Relaxed structures: amorphous Ge40Sb23Te37

A learned potential made each cell by melting and quenching, and DFT then relaxed it at 0 K.

A cell of the glass, with its volume free (Ge39Sb22Te36), relaxed in r2SCAN+rVV10:
97
Lattice="14.2904 0 0 0 14.2904 0 0 0 14.2904" pbc="T T T"
Te 0.716 10.003 0.254
Ge 2.062 4.39 0.42
Ge 4.696 9.573 0.357
Sb 3.658 13.95 0.359
Ge 8.347 5.942 0.804
Te 6.027 2.337 0.937
Ge 12.624 8.731 1.04
Ge 11.635 3.939 1.18
Te 11.626 11.393 1.495
Sb 5.834 5.654 1.572
Te 1.499 1.979 1.829
Ge 13.671 13.276 1.779
Te 3.908 11.553 1.871
Ge 8.248 9.284 2.033
Te 7.595 13.672 2.315
Te 9.953 7.282 2.378
Sb 5.781 8.418 2.517
Te 2.324 5.969 2.729
Ge 13.246 2.748 2.845
Te 9.337 3.263 2.991
Ge 1.593 9.742 3.078
Te 12.255 0.384 3.648
Sb 8.984 11.381 3.58
Te 13.264 8.624 3.796
Te 0.806 12.208 3.872
Ge 6.175 4.459 4.016
Te 4.68 0.39 4.066
Ge 2.778 2.209 4.168
Ge 12.482 11.241 4.258
Ge 3.687 4.505 4.446
Sb 8.923 0.81 4.743
Te 6.269 11.531 4.904
Ge 6.547 2.137 4.982
Te 13.358 4.393 4.99
Sb 10.164 4.899 5.148
Te 7.41 5.854 5.838
Sb 0.995 6.958 5.816
Sb 4.943 7.923 5.946
Te 2.509 9.422 6.114
Te 10.166 9.46 6.099
Te 1.678 1.146 6.317
Ge 3.57 13.422 6.401
Sb 12.743 1.993 6.586
Ge 7.593 13.289 6.56
Sb 2.814 4.966 6.903
Te 9.941 2.627 7.003
Ge 6.39 9.86 7.119
Ge 8.537 11.055 7.38
Te 5.903 2.563 7.502
Te 12.105 13.319 7.614
Ge 5.555 14.218 7.889
Te 10.994 6.181 8.186
Ge 4.444 6.601 8.23
Ge 0.386 7.199 8.401
Te 13.623 9.611 8.372
Ge 2.182 2.93 8.593
Ge 13.965 3.211 8.702
Ge 9.608 13.8 8.728
Ge 10.984 8.862 8.776
Te 4.861 11.162 8.806
Te 1.466 12.779 8.928
Ge 13.203 5.474 9.353
Te 7.615 8.208 9.521
Sb 8.291 3.966 9.739
Ge 2.5 7.182 9.656
Ge 6.347 5.907 9.78
Ge 13.465 13.712 9.819
Te 9.343 11.32 9.851
Sb 6.88 14.177 10.288
Ge 13.547 1.772 10.635
Ge 5.451 9.348 10.735
Sb 3.325 1.28 10.849
Te 2.342 4.947 10.979
Ge 14.002 9.807 11.114
Te 10.252 0.154 11.244
Sb 2.634 9.313 11.231
Sb 3.041 12.695 11.32
Ge 6.894 2.366 11.412
Ge 10.182 4.611 11.693
Ge 12.404 5.846 11.704
Te 12.688 12.083 11.738
Ge 11.462 2.386 11.796
Te 11.761 8.42 11.882
Te 5.717 6.336 12.388
Sb 1.065 1.745 12.558
Sb 4.631 3.069 12.731
Sb 8.419 7.183 12.751
Ge 6.181 10.526 12.849
Sb 6.083 13.204 12.929
Sb 1.089 13.229 13.418
Ge 8.077 2.131 13.614
Sb 2.613 8.035 13.789
Te 8.634 10.035 13.757
Ge 9.54 4.101 14.035
Sb 8.835 13.847 14.042
Te 13.698 5.432 14.128
Te 11.865 1.469 14.263

A cell of the glass, with its volume free (Ge41Sb24Te38), relaxed in r2SCAN+rVV10:
103
Lattice="14.727 0 0 0 14.727 0 0 0 14.727" pbc="T T T"
Te 9.026 6.558 0.006
Sb 11.36 3.093 0.114
Te 11.276 13.692 0.239
Ge 11.581 5.819 0.407
Sb 0.355 7.272 0.42
Ge 5.175 1.55 0.544
Ge 4.159 14.09 0.475
Ge 7.536 0.785 0.556
Ge 4.08 5.014 0.643
Ge 0.78 2.916 0.76
Ge 5.939 12.478 0.87
Ge 8.874 2.759 1.11
Te 12.636 9.957 1.083
Sb 14.194 13.581 1.109
Ge 10.308 11.319 1.238
Ge 4.519 7.107 1.731
Ge 13.321 3.056 1.923
Ge 4.937 10.534 1.924
Ge 4.451 3.181 2.22
Ge 12.585 7.232 2.342
Te 2.353 13.801 2.335
Sb 2.227 10.798 2.387
Te 7.611 13.711 2.462
Ge 8.624 6.238 2.639
Ge 10.748 14.661 2.749
Te 2.331 7.761 2.974
Sb 2.051 2.43 3.092
Te 13.414 0.706 3.205
Ge 8.374 3.852 3.233
Ge 6.435 7.206 3.237
Ge 13.617 11.341 3.255
Te 6.742 9.771 3.697
Te 10.356 7.693 3.865
Ge 6.068 3.575 4.022
Te 13.224 4.801 3.955
Te 11.072 12.253 4.069
Sb 1.233 4.799 4.714
Te 13.964 9.293 5.029
Te 9.835 3.325 5.283
Te 5.502 5.827 5.263
Te 3.111 11.465 5.509
Te 4.042 0.526 5.701
Sb 8.569 0.704 5.678
Sb 4.147 8.805 5.652
Ge 6.207 2.047 5.964
Sb 11.755 13.963 6.298
Te 14.581 13.696 6.379
Te 7.099 12.597 6.453
Ge 1.025 10.239 6.68
Ge 0.42 3.262 6.796
Te 10.382 9.706 6.883
Te 12.717 2.374 7.081
Sb 12.855 6.341 7.141
Ge 2.32 1.759 7.539
Te 2.152 8.062 7.572
Ge 4.69 13.224 7.552
Te 8.745 6.345 7.683
Sb 6.335 9.165 7.677
Te 3.622 3.984 7.899
Ge 10.928 12.02 8.071
Ge 6.094 3.094 8.233
Ge 0.269 11.969 8.278
Te 9.257 0.913 8.45
Ge 12.349 8.674 8.419
Sb 0.354 5.282 8.658
Sb 4.896 6.899 8.832
Ge 11.008 5.239 8.929
Sb 8.471 12.938 8.992
Ge 8.801 8.735 9.209
Ge 12.936 11.013 9.25
Ge 14.134 1.61 9.28
Sb 5.665 0.654 9.366
Te 5.034 10.842 9.558
Ge 2.922 0.677 9.717
Sb 7.135 5.377 9.817
Sb 1.942 12.85 10.22
Te 11.037 7.54 10.495
Te 13.505 3.844 10.729
Te 12.478 14.658 10.76
Te 0.551 8.922 11.08
Sb 4.712 8.511 11.181
Te 10.167 11.221 11.341
Te 7.458 7.853 11.61
Ge 6.733 1.412 11.738
Sb 2.396 2.304 11.888
Sb 13.178 10.769 11.902
Ge 14.507 13.24 11.894
Te 8.91 3.13 11.953
Te 2.304 5.239 11.97
Ge 13.017 1.9 12.603
Te 4.034 13.767 12.622
Sb 8.314 14.367 12.941
Ge 4.85 2.408 12.988
Sb 6.602 12.058 13.031
Sb 5.402 5.009 13.071
Te 13.02 6.752 13.193
Ge 1.903 8.615 13.317
Te 9.07 10.359 13.747
Sb 0.538 0.73 13.846
Ge 7.801 4.224 14.123
Te 1.734 11.078 14.286
Ge 1.743 5.031 14.569
Te 5.267 8.848 14.714

A cell of the glass, with its volume free (Ge39Sb22Te36), relaxed in r2SCAN+rVV10:
97
Lattice="14.2875 0 0 0 14.2875 0 0 0 14.2875" pbc="T T T"
Sb 6.79 9.29 0.269
Ge 1.761 13.812 0.345
Sb 12.613 4.44 0.365
Ge 6.03 4.974 0.703
Te 1.072 5.214 1.334
Te 11.534 10.677 1.313
Te 1.118 9.623 1.374
Te 3.671 12.06 1.389
Te 8.321 7.292 1.533
Ge 14.005 7.431 1.526
Ge 5.388 14.237 1.493
Te 3.371 2.048 1.679
Ge 8.87 10.663 1.769
Sb 11.658 13.574 1.789
Te 8.381 13.339 2.027
Te 7.539 3.185 2.085
Ge 3.515 7.769 2.487
Ge 0.064 2.014 2.638
Te 11.653 2.492 2.576
Te 0.139 13.507 2.602
Te 5.062 5.638 3.18
Te 5.44 9.594 3.232
Te 12.382 7.191 3.484
Ge 3.027 13.322 3.725
Ge 5.225 2.767 3.847
Ge 7.244 7.672 4.021
Ge 11.697 9.897 4.177
Te 5.472 14.218 4.333
Te 8.949 9.96 4.39
Ge 13.751 4.663 4.451
Sb 9.427 1.961 4.852
Ge 2.622 7.881 4.922
Te 0.942 9.954 4.911
Sb 8.718 13.355 4.909
Te 9.643 5.647 4.985
Te 11.552 12.784 5.302
Te 0.597 2.224 5.381
Ge 3.023 11.592 5.516
Ge 1.336 5.905 5.656
Sb 3.533 4.292 6.132
Ge 11.873 4.798 6.192
Te 7.056 2.66 6.378
Ge 11.107 2.548 6.891
Ge 7.92 5.133 6.913
Te 5.16 10.548 6.959
Sb 13.138 0.841 7.144
Sb 5.415 6.417 7.062
Te 11.658 8.974 7.093
Ge 3.536 8.415 7.197
Te 1.934 13.216 7.336
Sb 14.034 10.517 7.64
Sb 4.548 0.003 7.814
Ge 0.439 6.653 7.838
Ge 12.282 6.537 7.944
Te 8.69 11.505 7.977
Ge 10.835 13.246 7.957
Sb 8.643 8.619 8.614
Ge 3.313 3.855 8.776
Sb 7.945 0.878 8.877
Ge 9.963 2.678 9.04
Sb 0.743 4.253 9.07
Sb 1.577 8.711 9.084
Ge 8.948 4.968 9.2
Ge 5.229 12.124 9.279
Sb 14.129 1.577 9.733
Ge 4.038 1.727 9.763
Sb 4.586 6.019 9.807
Te 12.38 11.945 9.775
Ge 11.053 6.131 10.107
Ge 7.585 12.701 10.144
Te 6.401 8.753 10.339
Ge 6.346 2.342 10.43
Ge 6.814 4.736 10.499
Ge 11.809 2.429 10.674
Sb 1.457 12.93 10.676
Ge 9.986 8.228 10.891
Te 3.567 11.004 11.017
Ge 14.131 7.75 11.661
Te 10.719 0.348 11.801
Te 0.741 5.157 11.75
Ge 12.209 4.602 11.856
Sb 11.14 10.404 11.921
Sb 2.928 0.787 12.063
Ge 7.944 7.987 12.38
Te 8.605 11.692 12.447
Te 5.39 13.662 12.628
Ge 6.36 1.816 12.82
Ge 7.273 5.601 12.773
Sb 2.023 8.976 13.051
Te 0.06 12.125 13.103
Te 9.55 4.315 13.215
Sb 4.297 3.384 13.641
Ge 12.616 14.175 13.586
Te 14.223 1.948 13.657
Te 4.302 7.384 13.661
Te 12.359 7.454 13.757
Sb 8.704 1.741 14.167

A cell of the glass, with its volume free (Ge41Sb24Te38), relaxed in r2SCAN+rVV10:
103
Lattice="14.6681 0 0 0 14.6681 0 0 0 14.6681" pbc="T T T"
Te 9.698 12.382 0.023
Ge 7.893 6.96 0.239
Sb 2.078 8.017 0.226
Ge 13.454 13.732 1.007
Sb 8.909 0.164 1.197
Ge 5.596 5.617 1.18
Te 1.483 10.565 1.301
Ge 12.654 5.621 1.381
Te 1.376 14.259 1.434
Sb 12.409 1.661 1.454
Te 5.869 11.172 1.551
Te 12.809 8.287 1.665
Te 0.54 4.919 1.78
Te 3.995 3.504 2.251
Ge 10.69 4.046 2.296
Te 4.19 7.621 2.39
Ge 12.198 11.937 2.393
Ge 7.209 13.295 2.601
Te 4.957 14.538 3.221
Te 7.79 2.416 3.336
Sb 14.655 2.553 3.251
Ge 6.974 4.936 3.277
Sb 7.589 8.538 3.296
Sb 3.81 11.872 3.445
Te 10.971 14.085 3.561
Sb 9.743 10.389 3.724
Ge 2.915 5.617 3.829
Sb 0.037 8.491 3.819
Te 9.191 6.233 3.969
Te 13.756 11.095 4.603
Ge 7.863 12.079 4.612
Ge 4.606 2.88 4.788
Te 11.246 2.953 5.099
Ge 13.569 4.136 5.229
Ge 5.659 11.243 5.344
Ge 1.697 0.361 5.449
Ge 6.285 1.115 5.413
Te 5.34 5.329 5.387
Sb 12.789 6.75 5.358
Te 2.188 3.034 5.706
Sb 6.131 8.678 5.818
Te 10.673 9.57 6.303
Ge 11.384 12.397 6.389
Te 8.884 13.751 6.37
Sb 2.048 9.761 6.705
Ge 10.285 4.911 6.807
Te 14.024 0.663 6.877
Te 8.129 3.238 7.201
Sb 2.11 6.896 7.154
Te 3.757 0.068 7.343
Ge 8.301 9.096 7.377
Ge 4.961 12.447 7.352
Ge 14.19 3.22 7.586
Ge 14.133 6.992 7.652
Ge 7.155 12.958 8.323
Sb 14.333 9.609 8.401
Sb 6.511 5.133 8.53
Ge 3.718 10.774 8.628
Te 8.772 6.923 8.796
Sb 0.993 13.207 8.917
Te 11.979 3.772 9.049
Te 11.318 13.002 9.011
Te 3.692 3.171 9.06
Ge 7.592 10.665 9.155
Te 5.494 9.082 9.492
Ge 1.144 3.128 9.594
Ge 12.79 6.274 9.623
Ge 13.492 11.867 9.847
Sb 2.934 7.06 9.946
Te 6.657 0.303 10.011
Sb 11.276 8.484 10.036
Ge 8.862 2.033 10.16
Ge 0.759 0.767 10.483
Ge 1.276 9.133 10.47
Sb 2.45 11.521 10.83
Te 7.224 4.039 11.082
Ge 1.387 5.161 11.122
Te 9.132 10.7 11.214
Ge 4.67 2.639 11.544
Sb 13.121 0.412 11.77
Ge 13.972 6.294 11.832
Ge 10.003 7.326 12.122
Te 2.725 0.446 12.214
Ge 10.053 13.538 12.231
Sb 10.458 4.696 12.283
Te 7.289 7.431 12.291
Sb 12.688 10.893 12.269
Te 5.658 11.779 12.3
Ge 7.488 13.711 12.279
Sb 14.626 8.747 12.719
Te 9.715 1.478 12.805
Te 3.209 4.614 12.964
Te 4.002 8.518 13.015
Ge 14.084 13.048 13.306
Ge 7.652 10.017 13.391
Ge 12.736 5.065 13.562
Sb 13.743 2.507 13.679
Ge 1.933 12.549 14.015
Te 6.392 0.616 14.115
Sb 1.92 2.228 14.321
Ge 4.623 13.037 14.449
Te 10.159 8.51 14.467
Te 8.889 4.447 14.622

A cell of the glass, with its volume free (Ge39Sb22Te36), relaxed in r2SCAN+rVV10:
97
Lattice="14.3252 0 0 0 14.3252 0 0 0 14.3252" pbc="T T T"
Te 2.964 0.689 0.208
Sb 6.737 10.627 0.208
Sb 10.918 0.281 0.416
Sb 7.751 7.749 0.651
Te 6.548 13.446 0.825
Ge 3.317 5.599 0.918
Te 4.013 8.132 0.896
Ge 4 12.707 0.95
Te 8.513 3.603 1.475
Te 9.652 11.517 1.533
Ge 0.985 5.327 1.579
Ge 12.757 11.079 1.604
Te 13.436 13.768 1.589
Ge 0.603 2.893 1.958
Te 11.629 7.891 2.137
Ge 7.193 5.72 2.305
Sb 1.614 9.277 2.281
Ge 9.282 9.01 2.614
Ge 4.868 4.906 2.666
Sb 5.028 2.25 2.789
Ge 10.701 1.501 3.046
Ge 3.839 12.86 3.456
Ge 2.416 2.248 3.59
Te 12.843 3.13 3.589
Te 0.779 6.866 3.669
Te 5.911 9.435 3.736
Ge 3.453 10.435 3.974
Te 13.978 10.919 4.061
Te 1.668 14.112 4.213
Te 11.335 13.711 4.541
Te 7.665 13.296 4.576
Sb 7.97 6.751 4.679
Ge 9.064 2.486 4.788
Te 10.221 4.985 4.79
Sb 12.378 8.656 4.8
Ge 6.608 2.77 4.916
Sb 3.974 5.99 4.983
Te 10.01 10.166 5.399
Ge 5.138 13.656 5.414
Sb 1.871 4.037 5.541
Ge 6.342 5.012 5.855
Sb 13.31 0.84 5.974
Ge 6.867 10.509 6.031
Te 2.665 10.303 6.433
Ge 5.335 1.474 6.586
Ge 9.104 13.621 6.776
Ge 4.9 11.786 7.043
Ge 9.456 1.708 7.091
Ge 3.365 2.78 7.315
Ge 11.233 4.852 7.324
Te 13.339 6.458 7.463
Ge 11.743 2.388 7.568
Te 6.622 8.38 7.708
Te 13.288 12.8 7.693
Te 1.983 0.562 7.758
Sb 10.7 11.759 7.971
Sb 2.71 7.104 8.3
Sb 6.946 4.939 8.455
Te 7.296 12.906 8.693
Ge 7.872 2.484 8.797
Ge 6.043 0.875 8.881
Ge 9.386 8.3 8.916
Ge 9.573 5.733 8.955
Ge 4.565 8.917 9.226
Ge 4 11.442 9.411
Sb 3.719 4.444 9.484
Sb 12.229 1.789 10.111
Te 0.868 3.845 10.071
Ge 13.301 6.575 10.176
Te 1.458 11.778 10.287
Sb 10.279 13.904 10.287
Te 11.786 9.014 10.364
Sb 1.602 0.448 10.535
Te 1.364 7.907 10.591
Ge 8.744 2.918 11.046
Sb 10.978 4.373 10.95
Sb 4.473 0.914 11.178
Ge 8.223 8.21 11.2
Te 5.482 7.937 11.538
Te 5.189 12.545 11.532
Te 6.892 4.525 12.032
Te 8.243 10.801 12.003
Te 11.987 12.782 12.293
Te 8.381 0.758 12.467
Ge 1.004 4.059 12.67
Te 3.589 4.314 13.024
Sb 9.412 6.577 12.969
Ge 2.184 11.761 12.983
Ge 4.306 9.981 13.145
Sb 11.665 8.444 13.169
Ge 10.487 10.853 13.433
Ge 0.625 14.055 13.617
Te 14.128 6.162 13.693
Te 0.135 10.238 13.81
Ge 0 2.164 13.928
Te 11.806 2.827 13.891
Sb 6.568 2.499 14.05

A cell of the glass, with its volume free (Ge41Sb24Te38), relaxed in r2SCAN+rVV10:
103
Lattice="14.7148 0 0 0 14.7148 0 0 0 14.7148" pbc="T T T"
Ge 14.521 10.218 0.228
Ge 4.271 2.957 0.364
Ge 1.364 5.022 0.397
Ge 9.716 9.957 0.42
Sb 14.703 1.326 0.831
Ge 12.456 7.102 1.277
Te 5.804 1.093 1.426
Te 4.399 7.505 1.417
Te 6.331 11.315 1.362
Te 2.029 10.839 1.52
Te 12.704 3.185 1.673
Sb 8.146 8.355 1.828
Sb 11.55 13.33 1.799
Sb 3.443 14.266 1.83
Ge 14.152 5.425 1.875
Ge 10.164 6.495 1.941
Ge 13.081 9.362 2.071
Ge 9.534 4.109 2.227
Sb 3.071 4.31 2.3
Ge 11.058 10.738 2.305
Te 6.978 4.588 2.805
Sb 1.849 1.794 2.984
Ge 2.235 8.613 3.219
Te 8.572 14.18 3.883
Ge 6.377 2.074 4.16
Sb 9.362 9.695 4.171
Ge 9.902 7.021 4.312
Te 0.564 13.47 4.301
Ge 12.676 13.946 4.269
Te 0.244 5.363 4.378
Ge 6.549 12.338 4.372
Ge 10.386 3.023 4.511
Te 14.072 9.102 4.479
Te 5.694 8.057 4.679
Te 3.389 10.573 4.759
Ge 0.091 2.803 5.013
Ge 12.504 1.627 5.133
Te 4.644 14.221 5.069
Sb 7.55 6.016 5.241
Te 4.397 3.484 5.491
Ge 0.864 11.117 5.542
Te 11.43 5.244 5.662
Te 11.679 12.247 6.023
Ge 8.386 0.069 6.404
Te 8.312 2.753 6.532
Te 7.407 11.505 6.929
Ge 5.907 9.295 7.025
Ge 6.003 0.076 7.194
Te 2.518 7.607 7.281
Te 1.064 3.206 7.44
Ge 12.075 1.247 7.563
Sb 1.472 14.551 7.585
Sb 5.638 2.646 7.859
Sb 10.405 13.87 7.9
Ge 9.785 4.906 8.011
Ge 3.609 9.932 8.072
Te 7.844 7.876 8.208
Sb 14.037 5.448 8.258
Sb 1.233 11.532 8.351
Te 13.58 9.929 8.568
Sb 5.385 12.833 8.856
Te 13.735 14.499 9.021
Ge 11.28 3.069 9.067
Sb 5.902 6.05 9.146
Te 11.38 7.125 9.182
Sb 1.205 7.11 9.706
Sb 9.381 10.129 9.973
Te 3.118 14.675 9.979
Ge 13.155 4.054 10.34
Te 7.942 4.452 10.455
Te 7.594 13.779 10.522
Te 2.626 4.74 10.625
Te 3.651 9.557 10.808
Te 10.108 1.667 11.013
Ge 9.98 6.001 11.128
Ge 13.778 10.409 11.125
Sb 14.574 2.001 11.281
Sb 4.575 2.133 11.316
Ge 5.137 7.483 11.268
Te 0.838 12.318 11.281
Sb 7.092 11.062 11.651
Ge 9.195 8.191 11.757
Te 11.359 11.288 11.921
Ge 12.015 5.161 12.299
Ge 3.796 5.962 12.633
Sb 12.272 0.871 12.659
Sb 0.207 8.556 12.777
Sb 6.392 0.273 12.899
Te 4.437 12.93 12.975
Te 6.941 8.214 13.096
Ge 10.917 9.013 13.263
Ge 2.935 1.766 13.42
Te 5.774 4.429 13.498
Ge 12.691 7.279 13.518
Ge 0.839 3.071 13.649
Ge 11.643 3.197 13.844
Ge 8.168 11.584 14.1
Ge 2.318 14.149 14.051
Ge 2.386 7.149 14.319
Te 9.039 13.965 14.363
Te 9.14 2.987 14.58
Sb 4.322 9.934 14.614
Te 13.554 12.613 14.582
